Tetragonal La4Al3FeC4N4 from first principles

La4Al3FeC4N4 was built from LaFeCN (P4/nmm; itself a constructed crystal) by replacing 75% of the Fe by Al in an ordered pattern.

We optimised the atoms and lattice with plane-wave r2SCAN in VASP, keeping the symmetry. We then ran the hybrid HSE06 (VASP) on the result. For comparison we relaxed it with PBEsol (GPAW).

Computing times, on virtual CPUs of a shared Intel Xeon server
Method | k-points | One run
r2SCAN (VASP) | 7×7×7 | not given
PBEsol (GPAW) | 7×7×7 | 1.8 h on 8 CPUs
rMS-RPBEl (VASP) | 7×7×7 | not given
HSE06 (VASP) | 6×6×6 | not given
PBEsol+DMFT (w2dynamics) | 8×8×8 | not given
One run is the wall time to compute the 16-atom cell from scratch, at fixed geometry with those k-points, plus any analysis of its bands, orbitals and charges, which differs between methods. HSE06 (VASP) takes its exact exchange from every second k-point along each axis. DMFT's k-points and times are for primitive cells, which can have fewer atoms, and one run covers its bands and all the iterations of its loop.

r2SCAN tends to overstate a metal's moments. The formation energy's elemental references include diamond-cubic C. HSE06 tends to make a metal's bands too wide and its moments too large, so a GGA is often nearer to measurement. The density of states is a broadened average over interpolated bands, and can be 20% or more from the value at the Fermi level itself. The spins were started parallel, and another order may lie lower.

Property | Method and value
Formation energy (eV/atom) | r2SCAN gives −0.576, PBEsol gives −0.523
Spin moment per atom (μB) | r2SCAN gives 0.10, HSE06 gives 0.13, PBEsol gives 0.09
Volume per atom (Å³) | r2SCAN gives 13.20, PBEsol gives 12.90
Density of states within 0.4 eV of E_F (states/eV per atom) | r2SCAN gives 0.20, HSE06 gives 0.13, PBEsol gives 0.35

It has no band gap in r2SCAN. It has none in HSE06 either. Dynamical mean-field theory (PBEsol+DMFT in w2dynamics; U = 7.2 eV and J = 0.82 eV on Fe d; a static U of 6 eV on N p; no 4f states) describes the paramagnet at 600 K. Such results depend on U and J, and some true Mott insulators stay metals. The paramagnet is a metal whose quasiparticles are damped, so its mass enhancement is rough. It has a mass enhancement of 2.0 and unscreened d moments of up to 1.2 μB.

At 0 K, the machine-learned potential MACE-MPA-0 finds no imaginary vibration in a supercell of 64 atoms.

The crystal is tetragonal (I-42m). Its primitive cell in POSCAR format:
La4Al3FeC4N4
1.0
-3.6578 3.6578 0
-3.6578 -3.6578 0
3.6578 0 7.8911
C N Al Fe La
4 4 3 1 4
Direct
0.1842 0.1565 0.8407
0.6565 0.6842 0.8407
0.3435 0.8435 0.1593
0.8158 0.3158 0.1593
0.0859 0.0684 0.6543
0.5684 0.5859 0.6543
0.4316 0.9316 0.3457
0.9141 0.4141 0.3457
0 0 0
0.5 0.5 0
0.5 0 0
0 0.5 0
0.9229 0.91 0.3328
0.41 0.4229 0.3328
0.59 0.09 0.6672
0.0771 0.5771 0.6672